Relaxed structures from a DFT study of interstitial Mo inside the layer in free-standing monolayer MoS2 (2H) under 2% biaxial tension

They can include metastable forms and reference structures, such as a clean host or a free molecule. Learned potentials proposed many of the starting structures, and made any amorphous part.

A slab (Mo37S72, charge +2), relaxed in r2SCAN+rVV10:
109
Lattice="19.4144 0 0 -9.7072 16.8134 0 0 0 19" pbc="T T F"
S -0.003 2.229 7.847
S -7.778 15.695 7.847
S 7.772 15.696 7.847
S 3.258 1.881 7.985
S 6.492 1.879 7.96
S 9.704 1.874 7.96
S 12.917 1.879 7.96
S 16.15 1.881 7.985
S 4.874 4.681 7.96
S 8.095 4.673 7.959
S 11.314 4.673 7.959
S 14.535 4.681 7.96
S -1.662 4.763 7.968
S 1.656 4.763 7.968
S -3.249 7.496 7.956
S -0.003 7.505 7.955
S 3.244 7.496 7.956
S 6.476 7.466 7.96
S 9.704 7.461 7.959
S 12.933 7.466 7.96
S 8.086 10.246 7.96
S 11.323 10.246 7.96
S -4.839 10.25 7.956
S -1.616 10.275 7.958
S 1.61 10.275 7.958
S 4.834 10.25 7.956
S -6.412 12.992 7.968
S 6.407 12.992 7.968
S 9.704 13.045 7.985
S -3.209 13.057 7.955
S -0.003 13.069 7.958
S 3.203 13.057 7.955
S -4.754 15.865 7.968
S -1.593 15.873 7.956
S 1.587 15.873 7.956
S 4.748 15.865 7.968
Mo 9.705 16.811 8.416
Mo 6.525 0.005 9.501
Mo 9.704 0.003 9.5
Mo 12.884 0.005 9.501
Mo 4.875 2.814 9.5
Mo 8.097 2.81 9.5
Mo 11.312 2.81 9.501
Mo 14.534 2.814 9.5
Mo -1.644 2.906 9.5
Mo 1.638 2.906 9.5
Mo 3.268 5.647 9.501
Mo 6.483 5.606 9.501
Mo 9.704 5.602 9.501
Mo 12.926 5.607 9.501
Mo 16.141 5.647 9.501
Mo -0.003 5.662 9.501
Mo -1.623 8.419 9.5
Mo 1.617 8.419 9.501
Mo 4.855 8.402 9.501
Mo 8.09 8.39 9.501
Mo 11.319 8.39 9.501
Mo 14.554 8.402 9.5
Mo -3.227 11.197 9.5
Mo -0.003 11.207 9.5
Mo 3.221 11.197 9.5
Mo 6.447 11.154 9.501
Mo 9.704 11.178 9.5
Mo 12.962 11.154 9.501
Mo -8.012 13.935 9.5
Mo 8.006 13.936 9.5
Mo -4.804 13.979 9.5
Mo -1.607 14.003 9.5
Mo 1.601 14.003 9.5
Mo 4.798 13.978 9.5
Mo -6.371 16.778 9.5
Mo 6.365 16.778 9.5
Mo 9.705 16.811 10.585
S 3.258 1.88 11.016
S 6.491 1.879 11.041
S 9.704 1.874 11.041
S 12.917 1.879 11.041
S 16.15 1.88 11.016
S 4.874 4.681 11.041
S 8.095 4.673 11.042
S 11.314 4.673 11.042
S 14.535 4.681 11.041
S -1.661 4.763 11.033
S 1.656 4.763 11.033
S -3.249 7.496 11.045
S -0.003 7.505 11.046
S 3.244 7.496 11.045
S 6.476 7.466 11.041
S 9.704 7.461 11.042
S 12.933 7.466 11.041
S 8.086 10.246 11.041
S 11.322 10.246 11.041
S -4.839 10.25 11.045
S -1.616 10.275 11.043
S 1.61 10.275 11.043
S 4.834 10.25 11.045
S -6.413 12.992 11.033
S 6.407 12.992 11.033
S 9.704 13.045 11.016
S -3.209 13.057 11.045
S -0.003 13.069 11.042
S 3.203 13.057 11.046
S -4.754 15.865 11.033
S -1.593 15.873 11.045
S 1.587 15.873 11.045
S 4.748 15.865 11.033
S -0.003 2.229 11.153
S -7.777 15.695 11.153
S 7.772 15.695 11.153

A slab (Mo37S72, charge +2, net moment 2 μB), relaxed in r2SCAN+rVV10:
109
Lattice="19.4144 0 0 -9.7072 16.8134 0 0 0 19" pbc="T T F"
S 0.001 2.226 7.826
S -7.779 15.7 7.823
S 7.788 15.705 7.827
S 3.257 1.88 7.986
S 6.49 1.877 7.962
S 9.71 1.875 7.963
S 12.929 1.877 7.963
S 16.161 1.881 7.987
S 4.871 4.682 7.963
S 8.097 4.674 7.963
S 11.323 4.674 7.963
S 14.549 4.682 7.964
S -1.649 4.754 7.967
S 1.654 4.754 7.966
S -3.24 7.495 7.958
S 0.003 7.503 7.96
S 3.246 7.496 7.959
S 6.479 7.47 7.964
S 9.71 7.467 7.963
S 12.941 7.47 7.963
S -4.835 10.257 7.957
S -1.61 10.278 7.96
S 1.617 10.278 7.961
S 4.842 10.258 7.959
S 8.09 10.257 7.962
S 11.329 10.257 7.962
S -6.414 13.007 7.964
S 6.421 13.008 7.966
S -3.207 13.063 7.957
S 0.004 13.073 7.959
S 3.214 13.064 7.959
S 9.71 13.054 7.985
S -4.762 15.868 7.964
S -1.592 15.876 7.957
S 1.599 15.876 7.958
S 4.77 15.869 7.966
Mo 0.007 0.003 8.417
Mo 6.522 0.002 9.498
Mo 9.71 0.004 9.498
Mo 12.898 0.003 9.499
Mo 4.876 2.814 9.499
Mo 8.099 2.81 9.499
Mo 11.32 2.81 9.499
Mo 14.543 2.815 9.5
Mo -1.643 2.9 9.501
Mo 1.646 2.901 9.501
Mo -3.258 5.647 9.5
Mo 3.264 5.646 9.5
Mo 6.484 5.608 9.499
Mo 9.71 5.605 9.499
Mo 12.936 5.608 9.499
Mo 0.003 5.658 9.501
Mo -4.853 8.406 9.498
Mo -1.617 8.421 9.499
Mo 1.623 8.421 9.5
Mo 4.859 8.406 9.5
Mo 8.095 8.397 9.499
Mo 11.325 8.398 9.498
Mo -6.446 11.167 9.498
Mo -3.222 11.201 9.497
Mo 0.003 11.21 9.498
Mo 3.228 11.201 9.499
Mo 6.452 11.168 9.499
Mo 9.71 11.186 9.498
Mo -8.016 13.939 9.498
Mo 8.023 13.941 9.5
Mo -4.805 13.986 9.497
Mo -1.602 14.007 9.497
Mo 1.608 14.007 9.498
Mo 4.812 13.986 9.499
Mo -6.372 16.788 9.499
Mo 6.378 16.79 9.501
Mo 0.007 0.003 10.585
S 3.258 1.879 11.014
S 6.491 1.876 11.035
S 9.71 1.874 11.034
S 12.928 1.877 11.036
S 16.16 1.881 11.015
S 4.872 4.681 11.036
S 8.097 4.674 11.035
S 11.322 4.674 11.035
S 14.548 4.683 11.036
S -1.649 4.755 11.035
S 1.654 4.755 11.035
S -3.241 7.497 11.04
S 0.003 7.504 11.04
S 3.246 7.496 11.041
S 6.479 7.47 11.035
S 9.71 7.467 11.035
S 12.941 7.471 11.034
S -4.835 10.258 11.038
S -1.611 10.279 11.036
S 1.616 10.279 11.037
S 4.841 10.258 11.04
S 8.091 10.257 11.035
S 11.33 10.257 11.034
S -6.413 13.007 11.032
S 6.42 13.008 11.034
S -3.207 13.063 11.037
S 0.003 13.073 11.036
S 3.213 13.064 11.039
S 9.711 13.053 11.013
S -4.762 15.867 11.032
S -1.592 15.875 11.038
S 1.598 15.876 11.039
S 4.769 15.868 11.034
S 0.002 2.226 11.177
S -7.777 15.7 11.175
S 7.788 15.704 11.174

A slab (Mo37S72), relaxed in r2SCAN+rVV10:
109
Lattice="19.4144 0 0 -9.7072 16.8134 0 0 0 19" pbc="T T F"
S -0.004 2.215 7.802
S -7.79 15.701 7.8
S 7.791 15.705 7.802
S 3.252 1.877 7.988
S 6.485 1.871 7.964
S 9.704 1.869 7.964
S 12.923 1.872 7.964
S 16.155 1.879 7.987
S -1.65 4.745 7.967
S 1.645 4.744 7.967
S 4.864 4.68 7.965
S 8.091 4.671 7.964
S 11.318 4.671 7.964
S 14.546 4.681 7.965
S -3.243 7.494 7.959
S -0.002 7.5 7.959
S 3.238 7.494 7.96
S 6.472 7.469 7.964
S 9.705 7.465 7.964
S 12.938 7.469 7.964
S -4.838 10.257 7.959
S -1.614 10.276 7.96
S 1.611 10.276 7.96
S 4.835 10.257 7.959
S 8.083 10.255 7.965
S 11.327 10.255 7.965
S -6.423 13.011 7.967
S 6.42 13.013 7.967
S -3.212 13.06 7.959
S -0.002 13.068 7.96
S 3.209 13.06 7.959
S 9.705 13.05 7.988
S -4.775 15.864 7.966
S -1.597 15.87 7.959
S 1.594 15.87 7.959
S 4.773 15.866 7.967
Mo 0.002 0 8.416
Mo 4.869 2.81 9.501
Mo 8.094 2.805 9.501
Mo 11.315 2.806 9.501
Mo 14.539 2.812 9.5
Mo -1.653 2.89 9.501
Mo 1.646 2.89 9.501
Mo -3.258 5.644 9.501
Mo 3.253 5.643 9.501
Mo 6.477 5.606 9.501
Mo 9.705 5.602 9.501
Mo 12.932 5.606 9.501
Mo -0.002 5.654 9.501
Mo -4.855 8.405 9.501
Mo -1.62 8.42 9.501
Mo 1.616 8.421 9.501
Mo 4.85 8.405 9.501
Mo 8.088 8.395 9.501
Mo 11.322 8.395 9.501
Mo -6.447 11.168 9.501
Mo -3.224 11.199 9.501
Mo -0.002 11.207 9.501
Mo 3.221 11.199 9.501
Mo 6.444 11.17 9.501
Mo 9.705 11.184 9.501
Mo -8.03 13.935 9.501
Mo 8.027 13.937 9.501
Mo -4.811 13.983 9.5
Mo -1.606 14.002 9.501
Mo 1.602 14.002 9.501
Mo 4.808 13.984 9.501
Mo -6.381 16.792 9.5
Mo -3.192 16.808 9.5
Mo -0.002 16.81 9.501
Mo 3.189 16.808 9.5
Mo 6.377 16.796 9.5
Mo 0.003 -0.001 10.585
S 3.252 1.876 11.013
S 6.485 1.871 11.037
S 9.704 1.869 11.038
S 12.924 1.871 11.037
S 16.155 1.878 11.013
S -1.65 4.744 11.035
S 1.645 4.744 11.035
S 4.864 4.679 11.037
S 8.091 4.67 11.039
S 11.318 4.671 11.039
S 14.545 4.68 11.037
S -3.243 7.494 11.043
S -0.002 7.501 11.043
S 3.238 7.494 11.043
S 6.472 7.468 11.038
S 9.705 7.465 11.039
S 12.938 7.469 11.038
S -4.838 10.257 11.043
S -1.614 10.276 11.042
S 1.61 10.277 11.042
S 4.834 10.258 11.043
S 8.083 10.255 11.038
S 11.327 10.255 11.037
S -6.422 13.011 11.034
S 6.42 13.013 11.035
S -3.212 13.06 11.042
S -0.002 13.069 11.042
S 3.208 13.061 11.043
S 9.705 13.051 11.014
S -4.775 15.864 11.034
S -1.598 15.87 11.042
S 1.594 15.87 11.043
S 4.773 15.866 11.034
S -0.004 2.214 11.2
S -7.789 15.701 11.199
S 7.79 15.707 11.198

A slab (Mo37S72, net moment 2 μB), relaxed in r2SCAN+rVV10:
109
Lattice="19.4144 0 0 -9.7072 16.8134 0 0 0 19" pbc="T T F"
S -0.013 2.189 7.845
S -7.717 15.661 7.778
S 7.815 15.733 7.851
S 3.246 1.863 7.989
S 6.488 1.87 7.963
S 9.706 1.87 7.963
S 12.922 1.874 7.962
S 16.151 1.884 7.979
S 4.864 4.673 7.964
S 8.092 4.671 7.962
S 11.317 4.674 7.962
S 14.544 4.684 7.962
S -1.652 4.75 7.964
S 1.645 4.752 7.96
S -3.238 7.495 7.956
S 0.003 7.502 7.957
S 3.244 7.493 7.957
S 6.476 7.469 7.963
S 9.707 7.467 7.962
S 12.94 7.471 7.963
S -4.826 10.251 7.958
S -1.604 10.273 7.959
S 1.618 10.275 7.958
S 4.84 10.257 7.957
S 8.092 10.262 7.965
S 11.331 10.257 7.963
S -6.397 12.992 7.969
S 6.416 13.013 7.961
S -3.194 13.052 7.957
S 0.008 13.066 7.959
S 3.213 13.06 7.957
S 9.717 13.066 7.988
S -4.744 15.854 7.968
S -1.584 15.867 7.958
S 1.598 15.869 7.956
S 4.77 15.867 7.964
Mo -9.628 16.776 8.395
Mo 4.869 2.802 9.5
Mo 8.095 2.805 9.5
Mo 11.315 2.808 9.499
Mo 14.537 2.816 9.498
Mo -1.66 2.899 9.498
Mo 1.635 2.908 9.498
Mo -3.259 5.648 9.499
Mo 3.255 5.643 9.499
Mo 6.478 5.605 9.5
Mo 9.705 5.604 9.5
Mo 12.932 5.608 9.499
Mo 0.001 5.656 9.499
Mo -4.849 8.402 9.501
Mo -1.615 8.419 9.5
Mo 1.622 8.42 9.5
Mo 4.856 8.405 9.5
Mo 8.091 8.399 9.5
Mo 11.324 8.397 9.5
Mo -6.436 11.156 9.501
Mo -3.212 11.194 9.502
Mo 0.007 11.204 9.501
Mo 3.227 11.198 9.5
Mo 6.448 11.172 9.499
Mo 9.715 11.193 9.5
Mo -7.992 13.943 9.5
Mo 8.01 13.941 9.499
Mo -4.786 13.971 9.502
Mo -1.594 13.997 9.502
Mo 1.609 14.002 9.5
Mo 4.811 13.984 9.499
Mo -6.366 16.758 9.5
Mo -3.175 16.807 9.501
Mo 0.006 16.81 9.5
Mo 3.187 16.81 9.499
Mo 6.367 16.801 9.498
Mo -9.629 16.775 10.602
S 3.245 1.863 11.01
S 6.488 1.871 11.038
S 9.707 1.871 11.037
S 12.923 1.874 11.035
S 16.151 1.884 11.016
S -1.651 4.75 11.033
S 4.864 4.673 11.034
S 8.092 4.672 11.037
S 11.318 4.673 11.037
S 14.545 4.683 11.036
S 1.644 4.751 11.037
S -3.238 7.493 11.044
S 0.003 7.5 11.042
S 3.244 7.493 11.042
S 6.476 7.469 11.037
S 9.706 7.467 11.038
S 12.94 7.47 11.037
S -4.827 10.25 11.044
S -1.604 10.272 11.043
S 1.619 10.274 11.042
S 4.84 10.257 11.042
S 8.091 10.262 11.035
S 11.33 10.256 11.038
S -6.398 12.993 11.034
S 6.416 13.014 11.037
S -3.194 13.052 11.047
S 0.009 13.066 11.043
S 3.214 13.06 11.042
S 9.716 13.067 11.011
S -4.745 15.855 11.034
S -1.584 15.867 11.044
S 1.599 15.87 11.043
S 4.77 15.868 11.033
S 7.815 15.733 11.145
S -0.013 2.189 11.151
S -7.717 15.662 11.222

A slab (Mo37S72, charge +1, net moment 1 μB), relaxed in r2SCAN+rVV10:
109
Lattice="19.4144 0 0 -9.7072 16.8134 0 0 0 19" pbc="T T F"
S -0.003 2.222 7.826
S -7.783 15.698 7.824
S 7.781 15.7 7.826
S 3.256 1.879 7.987
S 6.489 1.875 7.964
S 9.705 1.872 7.964
S 12.92 1.875 7.964
S 16.153 1.88 7.987
S 4.869 4.681 7.964
S 8.093 4.672 7.964
S 11.316 4.672 7.964
S 14.541 4.681 7.964
S -1.655 4.754 7.968
S 1.65 4.754 7.968
S -3.246 7.495 7.959
S -0.002 7.503 7.959
S 3.241 7.495 7.96
S 6.474 7.467 7.964
S 9.705 7.463 7.964
S 12.935 7.467 7.964
S -4.839 10.253 7.959
S -1.615 10.275 7.96
S 1.611 10.276 7.961
S 4.834 10.253 7.959
S 8.085 10.251 7.964
S 11.325 10.25 7.964
S -6.416 13.001 7.967
S 6.412 13.002 7.968
S 9.705 13.048 7.987
S -3.21 13.058 7.958
S -0.002 13.069 7.96
S 3.205 13.059 7.959
S -4.764 15.864 7.967
S -1.595 15.872 7.959
S 1.591 15.872 7.959
S 4.76 15.864 7.968
Mo 0 -0.002 8.416
Mo 6.52 -0.001 9.502
Mo 9.705 0 9.502
Mo 12.89 0 9.502
Mo 4.873 2.812 9.502
Mo 8.095 2.807 9.503
Mo 11.314 2.808 9.503
Mo 14.536 2.813 9.502
Mo -1.648 2.899 9.501
Mo 1.641 2.899 9.501
Mo 3.26 5.645 9.503
Mo 6.48 5.606 9.503
Mo 9.705 5.602 9.503
Mo 12.929 5.606 9.503
Mo 16.149 5.646 9.502
Mo -0.002 5.658 9.502
Mo -1.622 8.42 9.503
Mo 1.617 8.42 9.503
Mo 4.853 8.403 9.503
Mo 8.089 8.393 9.503
Mo 11.321 8.393 9.503
Mo 14.557 8.403 9.502
Mo -3.225 11.198 9.502
Mo -0.002 11.207 9.502
Mo 3.221 11.198 9.502
Mo 6.445 11.162 9.502
Mo 9.705 11.181 9.502
Mo 12.965 11.162 9.502
Mo -8.02 13.936 9.501
Mo 8.015 13.937 9.501
Mo -4.807 13.981 9.501
Mo -1.606 14.003 9.502
Mo 1.602 14.003 9.502
Mo 4.803 13.981 9.502
Mo -6.375 16.784 9.501
Mo 6.371 16.786 9.501
Mo -9.707 16.811 10.583
S 3.255 1.878 11.015
S 6.488 1.874 11.04
S 9.704 1.871 11.041
S 12.921 1.875 11.041
S 16.153 1.879 11.015
S 4.868 4.68 11.041
S 8.093 4.671 11.042
S 11.316 4.672 11.042
S 14.541 4.681 11.041
S -1.655 4.754 11.036
S 1.65 4.753 11.036
S -3.246 7.495 11.046
S -0.002 7.503 11.046
S 3.241 7.495 11.046
S 6.474 7.467 11.042
S 9.705 7.463 11.042
S 12.936 7.468 11.041
S -4.839 10.254 11.045
S -1.615 10.276 11.044
S 1.61 10.276 11.044
S 4.834 10.254 11.046
S 8.085 10.251 11.04
S 11.325 10.251 11.04
S -6.417 13.002 11.035
S 6.413 13.003 11.036
S 9.705 13.048 11.015
S -3.21 13.059 11.045
S -0.003 13.069 11.044
S 3.206 13.059 11.046
S -4.765 15.864 11.035
S -1.595 15.871 11.045
S 1.591 15.872 11.045
S 4.761 15.864 11.035
S -0.003 2.221 11.176
S -7.783 15.698 11.176
S 7.781 15.701 11.175

A slab (Mo37S72, charge +1, net moment 1 μB), relaxed in HSE06:
109
Lattice="19.28 0 0 -9.64 16.697 0 0 0 19" pbc="T T F"
S 0.002 2.219 7.831
S -7.715 15.584 7.834
S 7.72 15.587 7.833
S 3.243 1.869 7.997
S 6.451 1.862 7.98
S 9.641 1.859 7.983
S 12.831 1.864 7.98
S 16.039 1.871 7.996
S 8.042 4.641 7.98
S 11.241 4.642 7.981
S -1.642 4.728 7.978
S 1.644 4.727 7.977
S 4.841 4.652 7.977
S 14.442 4.653 7.979
S -3.22 7.448 7.976
S 3.222 7.448 7.974
S 6.433 7.418 7.979
S 9.642 7.412 7.98
S 12.85 7.418 7.983
S 0.001 7.457 7.974
S -4.799 10.185 7.979
S -1.6 10.208 7.982
S 1.601 10.208 7.98
S 4.802 10.185 7.975
S 8.032 10.18 7.978
S 11.253 10.179 7.98
S -6.365 12.911 7.983
S 6.368 12.911 7.979
S -3.182 12.969 7.98
S 0.001 12.98 7.983
S 3.183 12.97 7.976
S 9.642 12.954 7.998
S -4.723 15.754 7.983
S -1.579 15.762 7.98
S 1.581 15.763 7.978
S 4.726 15.756 7.98
Mo 0.003 0 8.428
Mo 6.479 0 9.512
Mo 9.641 0.001 9.515
Mo 12.803 0.001 9.51
Mo 4.844 2.795 9.506
Mo 8.043 2.79 9.512
Mo 11.239 2.79 9.513
Mo 14.438 2.796 9.506
Mo -1.633 2.882 9.499
Mo 1.636 2.883 9.5
Mo -3.238 5.61 9.508
Mo 0.002 5.622 9.505
Mo 3.241 5.609 9.506
Mo 6.439 5.569 9.509
Mo 9.641 5.565 9.512
Mo 12.843 5.569 9.512
Mo -4.819 8.348 9.513
Mo 4.822 8.348 9.51
Mo 8.037 8.337 9.51
Mo 11.246 8.337 9.512
Mo -1.607 8.364 9.513
Mo 1.609 8.364 9.511
Mo -6.4 11.086 9.512
Mo -3.199 11.122 9.516
Mo 0.001 11.131 9.516
Mo 3.202 11.122 9.512
Mo 6.403 11.086 9.508
Mo 9.641 11.104 9.507
Mo -7.96 13.839 9.504
Mo 7.962 13.84 9.502
Mo -4.77 13.886 9.512
Mo -1.591 13.907 9.516
Mo 1.594 13.907 9.514
Mo 4.773 13.886 9.507
Mo -6.326 16.67 9.503
Mo 6.328 16.672 9.501
Mo 0.003 0.001 10.566
S 3.237 1.869 11.008
S 6.446 1.864 11.04
S 9.641 1.861 11.044
S 12.836 1.864 11.04
S 16.045 1.869 11.007
S 8.04 4.642 11.043
S 11.242 4.642 11.044
S 14.446 4.65 11.039
S -1.639 4.721 11.03
S 1.642 4.721 11.029
S 4.837 4.65 11.037
S -3.219 7.443 11.047
S 0.002 7.45 11.045
S 3.222 7.443 11.044
S 6.432 7.418 11.04
S 9.64 7.414 11.043
S 12.85 7.418 11.043
S -4.802 10.184 11.049
S -1.6 10.205 11.049
S 1.604 10.205 11.047
S 4.805 10.185 11.045
S 8.032 10.183 11.038
S 11.249 10.183 11.041
S -6.371 12.914 11.035
S 6.373 12.915 11.031
S 0.002 12.98 11.05
S 3.19 12.971 11.047
S 9.64 12.959 11.009
S -4.73 15.758 11.035
S -1.581 15.765 11.05
S 1.585 15.764 11.049
S 4.733 15.757 11.031
S -3.186 12.971 11.051
S 0.001 2.217 11.165
S -7.719 15.588 11.169
S 7.723 15.59 11.166

A slab (Mo37S72), relaxed in HSE06:
109
Lattice="19.28 0 0 -9.64 16.697 0 0 0 19" pbc="T T F"
S -0.001 2.209 7.807
S -7.726 15.589 7.807
S 7.733 15.593 7.81
S 3.237 1.867 7.996
S 6.446 1.859 7.974
S 9.641 1.857 7.974
S 12.835 1.86 7.974
S 16.042 1.869 7.996
S 8.039 4.64 7.973
S 11.242 4.641 7.973
S -1.637 4.714 7.974
S 1.637 4.713 7.974
S 4.834 4.651 7.973
S 14.446 4.652 7.973
S -3.218 7.445 7.968
S 3.219 7.444 7.969
S 6.43 7.419 7.975
S 9.64 7.415 7.974
S 12.851 7.42 7.975
S 0.001 7.451 7.968
S -4.801 10.188 7.97
S -1.6 10.207 7.971
S 1.603 10.208 7.971
S 4.804 10.189 7.971
S 8.03 10.185 7.977
S 11.252 10.185 7.976
S -6.376 12.922 7.978
S 6.379 12.923 7.979
S -3.187 12.972 7.97
S 0.002 12.98 7.972
S 3.19 12.972 7.971
S 9.641 12.957 8
S -4.738 15.756 7.976
S -1.583 15.761 7.97
S 1.586 15.761 7.97
S 4.743 15.757 7.978
Mo 0.005 0.001 8.427
Mo 4.841 2.794 9.501
Mo 8.042 2.788 9.502
Mo 11.239 2.788 9.503
Mo 14.44 2.795 9.501
Mo -1.641 2.873 9.499
Mo 1.639 2.872 9.499
Mo -3.233 5.608 9.501
Mo 0 5.615 9.5
Mo 3.233 5.607 9.501
Mo 6.436 5.569 9.502
Mo 9.64 5.565 9.503
Mo 12.845 5.569 9.503
Mo -4.817 8.349 9.503
Mo 4.819 8.349 9.504
Mo 8.035 8.338 9.504
Mo 11.246 8.338 9.504
Mo -1.606 8.364 9.503
Mo 1.608 8.364 9.503
Mo -6.399 11.093 9.504
Mo -3.199 11.123 9.504
Mo 0.001 11.131 9.504
Mo 3.202 11.123 9.505
Mo 6.402 11.094 9.505
Mo 9.641 11.106 9.505
Mo -7.972 13.838 9.503
Mo 7.975 13.84 9.504
Mo -4.776 13.889 9.503
Mo -1.592 13.906 9.504
Mo 1.595 13.907 9.505
Mo 4.779 13.89 9.504
Mo -6.331 16.679 9.5
Mo -3.166 16.693 9.502
Mo 0.001 16.694 9.503
Mo 3.169 16.693 9.503
Mo 6.335 16.683 9.501
Mo 0.006 0.002 10.571
S 3.236 1.867 11.004
S 6.444 1.86 11.03
S 9.64 1.858 11.031
S 12.836 1.861 11.031
S 16.044 1.87 11.005
S 4.833 4.65 11.029
S 8.038 4.64 11.032
S 11.242 4.64 11.032
S -1.636 4.713 11.026
S 1.636 4.711 11.026
S 14.448 4.651 11.03
S -3.217 7.443 11.036
S 0.001 7.448 11.036
S 3.218 7.442 11.037
S 6.429 7.418 11.032
S 9.641 7.414 11.033
S 12.852 7.418 11.032
S -4.801 10.188 11.038
S -1.6 10.206 11.037
S 1.602 10.206 11.037
S 4.803 10.188 11.039
S 8.029 10.184 11.033
S 11.253 10.184 11.033
S -6.376 12.923 11.029
S 6.379 12.924 11.031
S -3.188 12.972 11.038
S 0.001 12.98 11.037
S 3.19 12.973 11.039
S 9.641 12.959 11.009
S -4.74 15.758 11.028
S -1.583 15.762 11.037
S 1.586 15.762 11.038
S 4.744 15.76 11.029
S -0.001 2.209 11.192
S -7.725 15.592 11.193
S 7.733 15.597 11.193

A slab (Mo37S72, charge +2), relaxed in HSE06:
109
Lattice="19.28 0 0 -9.64 16.697 0 0 0 19" pbc="T T F"
S 0.001 2.228 7.857
S -7.708 15.582 7.857
S 7.713 15.583 7.858
S 3.242 1.871 7.992
S 6.452 1.867 7.969
S 9.642 1.862 7.969
S 12.831 1.867 7.968
S 16.04 1.871 7.992
S 8.043 4.642 7.968
S 11.24 4.642 7.968
S -1.646 4.734 7.974
S 1.649 4.734 7.974
S 4.844 4.651 7.969
S 14.439 4.652 7.968
S -3.222 7.447 7.964
S 3.225 7.447 7.964
S 6.435 7.416 7.969
S 9.642 7.411 7.968
S 12.848 7.417 7.969
S 0.002 7.455 7.963
S -4.801 10.181 7.964
S -1.6 10.206 7.966
S 1.603 10.206 7.966
S 4.804 10.181 7.964
S 8.034 10.176 7.969
S 11.249 10.177 7.969
S -6.362 12.902 7.975
S 6.366 12.902 7.974
S -3.182 12.969 7.963
S 0.002 12.98 7.966
S 3.185 12.969 7.963
S 9.642 12.954 7.992
S -4.714 15.756 7.974
S -1.577 15.765 7.964
S 1.581 15.765 7.964
S 4.718 15.756 7.975
Mo 0.003 0 8.433
Mo 6.484 0.005 9.501
Mo 9.642 0.003 9.501
Mo 12.799 0.005 9.5
Mo 4.846 2.796 9.5
Mo 8.045 2.792 9.501
Mo 11.238 2.792 9.501
Mo 14.437 2.797 9.5
Mo -1.628 2.89 9.5
Mo 1.631 2.89 9.5
Mo 0.002 5.626 9.5
Mo 3.248 5.611 9.501
Mo 6.442 5.569 9.501
Mo 9.642 5.565 9.501
Mo 12.841 5.57 9.501
Mo 16.036 5.611 9.5
Mo 4.825 8.346 9.501
Mo 8.038 8.334 9.501
Mo 11.245 8.334 9.501
Mo 14.458 8.346 9.501
Mo -1.607 8.363 9.501
Mo 1.61 8.363 9.501
Mo -3.199 11.122 9.501
Mo 0.002 11.131 9.501
Mo 3.203 11.122 9.501
Mo 6.406 11.08 9.501
Mo 9.642 11.102 9.501
Mo 12.878 11.08 9.501
Mo -7.95 13.84 9.5
Mo 7.953 13.84 9.5
Mo -4.766 13.883 9.5
Mo -1.591 13.908 9.501
Mo 1.594 13.908 9.501
Mo 4.769 13.883 9.5
Mo -6.32 16.662 9.5
Mo 6.324 16.663 9.5
Mo 0.003 0 10.567
S 3.242 1.87 11.008
S 6.451 1.867 11.033
S 9.642 1.862 11.033
S 12.832 1.867 11.033
S 16.041 1.871 11.008
S 8.043 4.642 11.034
S 11.24 4.642 11.034
S -1.646 4.734 11.026
S 1.649 4.734 11.026
S 4.844 4.651 11.033
S 14.439 4.651 11.033
S -3.222 7.447 11.037
S 3.225 7.447 11.037
S 6.435 7.417 11.033
S 9.642 7.411 11.034
S 12.848 7.417 11.033
S 0.002 7.455 11.038
S -4.801 10.181 11.037
S -1.6 10.206 11.035
S 1.603 10.206 11.035
S 4.804 10.181 11.037
S 8.034 10.177 11.033
S 11.249 10.177 11.033
S -6.362 12.903 11.026
S 6.366 12.903 11.026
S -3.182 12.969 11.038
S 0.002 12.98 11.035
S 3.185 12.969 11.038
S 9.642 12.954 11.008
S -4.714 15.756 11.026
S -1.577 15.765 11.037
S 1.581 15.765 11.037
S 4.718 15.756 11.026
S 0.001 2.228 11.142
S -7.708 15.582 11.143
S 7.713 15.583 11.142
